Relaxed point defects in LiNbO3 (R-3)

Each is one defect in a periodic cell, named by the atoms that it adds and removes. Nearby atoms may have rearranged, and its site needn't be the most stable one. Unless it was free, the lattice is the bulk crystal's, which may come from another functional.

Nb in place of one O atom (Li16Nb17O47, charge +4, atomic moments summing to 0.8 μB), loosely relaxed in r2SCAN:
80
Lattice="-5.2089 -9.0221 0 -10.4179 0 0 -5.2089 -3.0074 -9.479" pbc="T T T"
Nb -15.652 -9.033 -9.178
Nb -10.45 -9.046 -9.159
Nb -7.832 -4.526 -9.177
Nb -13.03 -4.532 -9.002
O -14.654 -10.517 -8.521
O -7.105 -2.911 -8.47
O -12.216 -9.268 -8.445
O -17.36 -9.234 -8.355
O -9.771 -7.456 -8.356
O -6.785 -5.896 -8.357
O -9.465 -10.409 -8.292
O -14.933 -7.502 -8.328
O -11.975 -5.925 -8.265
O -14.767 -4.756 -8.263
O -9.517 -4.702 -8.33
O -12.373 -2.912 -8.259
Li -12.987 -7.57 -7.614
Li -7.83 -7.526 -7.568
Li -5.242 -3.096 -7.617
Li -10.479 -3.024 -7.604
Li -13.227 -10.658 -7.383
Li -18.224 -10.489 -6.851
Li -10.419 -6.062 -6.881
Li -15.614 -5.984 -6.868
O -13.79 -9.022 -5.857
O -16.627 -7.565 -5.901
O -8.528 -6.142 -5.914
O -8.663 -2.954 -5.864
O -16.237 -10.563 -5.796
O -8.607 -8.862 -5.839
O -11.445 -7.73 -5.827
O -13.628 -6.086 -5.817
O -11.242 -4.232 -5.839
O -6.078 -4.208 -5.801
O -14.088 -3.053 -5.793
Nb -15.668 -8.908 -5.063
Nb -7.82 -4.615 -5.119
Nb -12.988 -4.432 -5.071
Nb -10.303 -9.014 -5.009
Nb -12.904 -10.45 -4.822
Nb -7.812 -7.525 -4.429
Nb -12.921 -7.345 -4.398
Nb -10.443 -2.993 -4.405
Nb -5.105 -3.072 -4.315
O -6.69 -8.886 -3.654
O -14.664 -7.683 -3.707
O -7.099 -5.884 -3.713
O -9.323 -4.367 -3.701
O -6.982 -2.954 -3.684
O -12.074 -8.994 -3.619
O -9.518 -7.741 -3.608
O -12.19 -5.853 -3.6
O -4.072 -4.469 -3.581
O -12.124 -3.149 -3.606
O -9.461 -1.439 -3.641
O -4.468 -1.435 -3.625
Li -5.167 -6.075 -2.617
Li -10.373 -5.972 -2.619
Li -2.609 -1.514 -2.61
Li -7.873 -1.469 -2.189
Li -15.597 -9.036 -1.874
Li -10.434 -9.041 -1.867
Li -13.032 -4.531 -1.915
Li -7.868 -4.491 -1.884
O -8.495 -9.155 -1.224
O -11.374 -7.349 -1.161
O -6.085 -7.312 -1.223
O -8.875 -6.122 -1.223
O -5.931 -4.566 -1.157
O -11.419 -1.647 -1.158
O -14.083 -6.153 -1.101
O -11.101 -4.604 -1.123
O -3.512 -2.825 -1.123
O -13.778 -9.146 -1.003
O -8.667 -2.832 -1.024
O -6.27 -1.585 -1.025
Nb -7.827 -7.53 -0.51
Nb -13.044 -7.535 -0.297
Nb -10.426 -3.016 -0.309
Nb -5.229 -3.024 -0.315

Nb in place of one O atom (Li16Nb17O47, charge +6, atomic moments summing to 0.6 μB), loosely relaxed in r2SCAN:
80
Lattice="-5.2089 -9.0221 0 -10.4179 0 0 -5.2089 -3.0074 -9.479" pbc="T T T"
Nb -15.651 -9.04 -9.195
Nb -7.81 -4.515 -9.177
Nb -10.441 -9.047 -9.147
Nb -13.018 -4.537 -8.944
O -14.639 -10.507 -8.519
O -12.212 -9.244 -8.451
O -7.105 -2.897 -8.455
O -17.354 -9.244 -8.364
O -9.745 -7.454 -8.355
O -6.771 -5.899 -8.37
O -9.458 -10.41 -8.277
O -14.952 -7.511 -8.324
O -9.482 -4.708 -8.307
O -11.955 -5.932 -8.234
O -14.769 -4.759 -8.248
O -12.364 -2.904 -8.232
Li -13.019 -7.563 -7.707
Li -5.229 -3.083 -7.733
Li -10.436 -3.025 -7.747
Li -7.812 -7.524 -7.65
Li -13.195 -10.552 -7.339
Li -18.176 -10.483 -6.91
Li -10.408 -6.123 -6.93
Li -15.668 -5.97 -6.947
O -8.547 -8.846 -5.863
O -16.654 -7.457 -5.906
O -13.62 -6.163 -5.867
O -8.552 -6.12 -5.896
O -11.276 -4.197 -5.867
O -16.258 -10.503 -5.756
O -13.766 -9.064 -5.823
O -11.398 -7.775 -5.836
O -6.13 -4.178 -5.799
O -14.146 -3.137 -5.791
O -8.621 -2.823 -5.849
Nb -15.686 -8.806 -5.115
Nb -7.887 -4.573 -5.134
Nb -13.021 -4.516 -5.107
Nb -10.19 -9.006 -5.026
Nb -13.098 -10.473 -4.586
Nb -12.875 -7.375 -4.458
Nb -10.615 -2.994 -4.452
Nb -7.766 -7.439 -4.423
Nb -5.11 -3.198 -4.33
O -9.395 -4.294 -3.768
O -12.052 -9.093 -3.673
O -6.646 -8.798 -3.678
O -9.523 -7.76 -3.666
O -14.614 -7.703 -3.747
O -12.181 -5.86 -3.674
O -7.137 -5.789 -3.706
O -6.996 -2.949 -3.666
O -4.531 -1.5 -3.736
O -4.102 -4.567 -3.595
O -12.233 -3.17 -3.616
O -9.505 -1.427 -3.584
Li -10.393 -5.905 -2.587
Li -2.656 -1.541 -2.554
Li -5.114 -6.102 -2.544
Li -7.785 -1.549 -2.023
Li -15.615 -9.033 -1.761
Li -13.032 -4.531 -1.845
Li -7.817 -4.525 -1.778
Li -10.427 -9.049 -1.734
O -8.482 -9.152 -1.232
O -11.378 -7.356 -1.182
O -6.075 -7.309 -1.216
O -8.877 -6.137 -1.242
O -5.903 -4.561 -1.159
O -11.403 -1.65 -1.17
O -14.079 -6.166 -1.1
O -11.092 -4.604 -1.145
O -3.506 -2.81 -1.136
O -13.764 -9.175 -0.984
O -8.629 -2.863 -0.981
O -6.238 -1.563 -0.964
Nb -7.82 -7.528 -0.5
Nb -13.038 -7.548 -0.301
Nb -10.413 -3.022 -0.319
Nb -5.204 -3.028 -0.297

Nb in place of one O atom (Li16Nb17O47, charge -2, atomic moments summing to 0.9 μB), loosely relaxed in r2SCAN:
80
Lattice="-5.2089 -9.0221 0 -10.4179 0 0 -5.2089 -3.0074 -9.479" pbc="T T T"
Nb -15.624 -9.01 -9.186
Nb -10.414 -9.04 -9.168
Nb -7.805 -4.492 -9.131
Nb -12.994 -4.511 -8.984
O -14.613 -10.479 -8.513
O -12.192 -9.209 -8.494
O -9.429 -10.438 -8.362
O -17.338 -9.204 -8.386
O -9.718 -7.457 -8.373
O -14.914 -7.444 -8.392
O -6.753 -5.887 -8.364
O -7.082 -2.863 -8.45
O -11.96 -5.93 -8.277
O -14.754 -4.698 -8.315
O -9.508 -4.664 -8.326
O -12.303 -2.887 -8.3
Li -13.038 -7.54 -7.481
Li -5.192 -3.104 -7.503
Li -7.804 -7.608 -7.356
Li -10.445 -2.944 -7.374
Li -13.15 -10.494 -7.307
Li -15.676 -6.078 -6.739
Li -10.457 -6.006 -6.652
Li -18.238 -10.571 -6.603
O -13.868 -8.953 -6.192
O -13.811 -6.124 -5.966
O -8.649 -8.853 -5.866
O -16.608 -7.646 -5.878
O -8.526 -6.071 -5.928
O -6.11 -4.251 -5.916
O -8.699 -2.973 -5.861
O -16.282 -10.65 -5.805
O -11.342 -7.52 -5.833
O -11.346 -4.314 -5.796
O -14.007 -3.122 -5.848
Nb -7.79 -4.57 -5.067
Nb -15.511 -9.015 -4.951
Nb -10.453 -9.051 -4.924
Nb -13.152 -4.72 -4.896
Nb -12.929 -10.343 -4.76
Nb -13.003 -7.695 -4.638
Nb -5.165 -2.8 -4.592
Nb -7.799 -7.631 -4.48
Nb -10.565 -3.067 -4.441
O -7.084 -5.927 -3.71
O -9.381 -4.386 -3.661
O -6.782 -8.952 -3.577
O -9.464 -7.66 -3.556
O -14.78 -7.644 -3.649
O -12.271 -5.931 -3.616
O -4.181 -4.422 -3.606
O -6.97 -3.063 -3.637
O -9.596 -1.487 -3.566
O -12.15 -3.158 -3.486
O -4.401 -1.394 -3.501
O -11.998 -9.007 -3.368
Li -5.198 -6.008 -2.873
Li -10.459 -6.057 -2.823
Li -2.622 -1.494 -2.703
Li -7.726 -1.526 -2.233
Li -10.396 -9.07 -2.074
Li -15.572 -8.99 -2.074
Li -13.04 -4.505 -2.057
Li -7.825 -4.464 -2.138
O -8.506 -9.145 -1.164
O -6.054 -7.323 -1.205
O -8.843 -6.082 -1.2
O -11.31 -7.322 -1.135
O -14.041 -6.122 -1.097
O -11.106 -4.57 -1.123
O -5.91 -4.56 -1.126
O -3.461 -2.83 -1.06
O -11.402 -1.582 -1.109
O -13.729 -9.145 -1.016
O -8.628 -2.817 -1.022
O -6.227 -1.576 -0.988
Nb -7.806 -7.509 -0.515
Nb -13.006 -7.523 -0.332
Nb -10.401 -2.988 -0.334
Nb -5.191 -3.023 -0.299

Nb in place of one Li atom (Li15Nb17O48, charge +4), loosely relaxed in r2SCAN:
80
Lattice="-5.2089 -9.0221 0 -10.4179 0 0 -5.2089 -3.0074 -9.479" pbc="T T T"
Nb -10.45 -8.964 -9.22
Nb -7.842 -4.573 -9.222
Nb -12.951 -4.51 -9.221
Nb -15.626 -9.023 -9.127
O -14.559 -10.404 -8.365
O -17.355 -9.253 -8.363
O -12.127 -9.256 -8.357
O -14.959 -7.408 -8.367
O -6.752 -5.879 -8.36
O -12.37 -2.912 -8.359
O -9.533 -10.571 -8.325
O -9.739 -7.446 -8.346
O -11.993 -5.886 -8.346
O -9.513 -4.712 -8.347
O -14.801 -4.503 -8.319
O -6.911 -2.976 -8.32
Li -13.023 -7.518 -7.405
Li -7.809 -7.527 -7.408
Li -10.403 -3.002 -7.405
Nb -5.206 -3.009 -7.376
Li -18.05 -10.453 -6.733
Li -13.156 -10.407 -6.719
Li -15.637 -6.207 -6.731
Li -10.413 -6.015 -6.74
O -11.053 -10.662 -5.916
O -16.291 -10.616 -5.869
O -13.908 -8.804 -5.868
O -8.678 -8.836 -5.891
O -11.432 -7.651 -5.883
O -16.669 -7.645 -5.869
O -13.729 -6.108 -5.888
O -8.488 -6.078 -5.882
O -11.325 -4.316 -5.886
O -6.071 -4.241 -5.914
O -14.124 -3.139 -5.915
O -8.841 -3.101 -5.89
Nb -15.625 -9.022 -5.053
Nb -10.363 -8.967 -5.066
Nb -12.997 -4.58 -5.066
Nb -7.883 -4.494 -5.065
Nb -13.022 -7.565 -4.41
Nb -7.77 -7.501 -4.412
Nb -10.455 -2.985 -4.412
Nb -5.206 -3.008 -4.258
O -9.534 -7.712 -3.66
O -12.327 -5.93 -3.661
O -9.388 -4.406 -3.661
O -11.984 -8.947 -3.643
O -6.774 -8.9 -3.61
O -14.733 -7.726 -3.61
O -7.098 -5.909 -3.642
O -4.181 -4.428 -3.594
O -12.169 -3.192 -3.642
O -6.949 -3.187 -3.594
O -9.738 -1.423 -3.613
O -4.49 -1.41 -3.596
Li -5.218 -6.079 -2.762
Li -7.86 -1.459 -2.759
Li -2.541 -1.485 -2.762
Li -10.417 -6.014 -2.735
Li -15.63 -9.018 -2.058
Li -10.385 -9.016 -2.067
Li -13.028 -4.539 -2.072
Li -7.832 -4.489 -2.071
O -11.264 -7.334 -1.151
O -8.847 -6.091 -1.151
O -11.129 -4.62 -1.157
O -13.686 -9.109 -1.143
O -6.097 -7.299 -1.143
O -5.92 -4.589 -1.088
O -3.478 -2.836 -1.09
O -11.46 -1.635 -1.145
O -6.219 -1.596 -1.089
O -8.48 -9.096 -1.043
O -14.048 -6.144 -1.044
O -8.712 -2.798 -1.046
Nb -12.946 -7.538 -0.366
Nb -7.829 -7.443 -0.365
Nb -10.471 -3.063 -0.369
Nb -5.206 -3.007 -0.272

Nb in place of one Li atom (Li15Nb17O48, charge +3, atomic moments summing to 0.9 μB), loosely relaxed in r2SCAN:
80
Lattice="-5.2089 -9.0221 0 -10.4179 0 0 -5.2089 -3.0074 -9.479" pbc="T T T"
Nb -10.42 -8.992 -9.202
Nb -7.841 -4.579 -9.214
Nb -12.964 -4.507 -9.181
Nb -15.633 -9.008 -9.135
O -14.561 -10.401 -8.372
O -12.123 -9.257 -8.363
O -17.356 -9.228 -8.367
O -14.936 -7.416 -8.364
O -9.724 -7.437 -8.361
O -6.765 -5.901 -8.376
O -14.793 -4.585 -8.383
O -12.352 -2.896 -8.367
O -9.476 -10.499 -8.321
O -11.985 -5.895 -8.337
O -9.511 -4.699 -8.347
O -6.933 -2.979 -8.337
Li -13.009 -7.52 -7.428
Li -7.827 -7.518 -7.425
Li -10.398 -3.005 -7.428
Nb -5.222 -3.012 -7.364
Li -18.064 -10.424 -6.786
Li -13.181 -10.425 -6.762
Li -15.626 -6.206 -6.78
Li -10.411 -6.015 -6.764
O -11.061 -10.655 -5.877
O -16.3 -10.61 -5.873
O -13.911 -8.812 -5.862
O -8.681 -8.831 -5.88
O -11.433 -7.651 -5.878
O -16.666 -7.638 -5.866
O -13.721 -6.112 -5.882
O -8.503 -6.085 -5.869
O -11.329 -4.316 -5.885
O -6.086 -4.274 -5.876
O -14.127 -3.155 -5.923
O -8.847 -3.106 -5.88
Nb -15.632 -9.023 -5.055
Nb -10.373 -8.973 -5.058
Nb -13.003 -4.573 -5.06
Nb -7.871 -4.501 -5.056
Nb -13.028 -7.561 -4.411
Nb -7.782 -7.503 -4.41
Nb -10.448 -2.991 -4.414
Nb -5.225 -3.007 -4.26
O -12.329 -5.931 -3.656
O -9.4 -4.404 -3.65
O -11.99 -8.941 -3.635
O -6.778 -8.903 -3.614
O -14.737 -7.722 -3.61
O -9.533 -7.717 -3.644
O -7.104 -5.916 -3.632
O -4.186 -4.426 -3.601
O -12.17 -3.192 -3.646
O -6.958 -3.196 -3.571
O -9.739 -1.424 -3.616
O -4.495 -1.415 -3.59
Li -5.224 -6.074 -2.738
Li -10.414 -6.011 -2.705
Li -7.861 -1.465 -2.72
Li -2.541 -1.49 -2.744
Li -15.629 -9.019 -2.045
Li -10.385 -9.02 -2.038
Li -13.017 -4.527 -2.048
Li -7.822 -4.483 -2.045
O -8.839 -6.094 -1.16
O -11.452 -1.634 -1.158
O -13.702 -9.107 -1.138
O -8.482 -9.094 -1.055
O -11.266 -7.329 -1.148
O -6.087 -7.303 -1.141
O -14.047 -6.133 -1.079
O -11.107 -4.613 -1.141
O -5.931 -4.581 -1.097
O -8.675 -2.82 -1.074
O -3.483 -2.83 -1.101
O -6.221 -1.587 -1.083
Nb -12.962 -7.537 -0.376
Nb -7.825 -7.446 -0.367
Nb -10.429 -3.028 -0.372
Nb -5.22 -3.015 -0.292
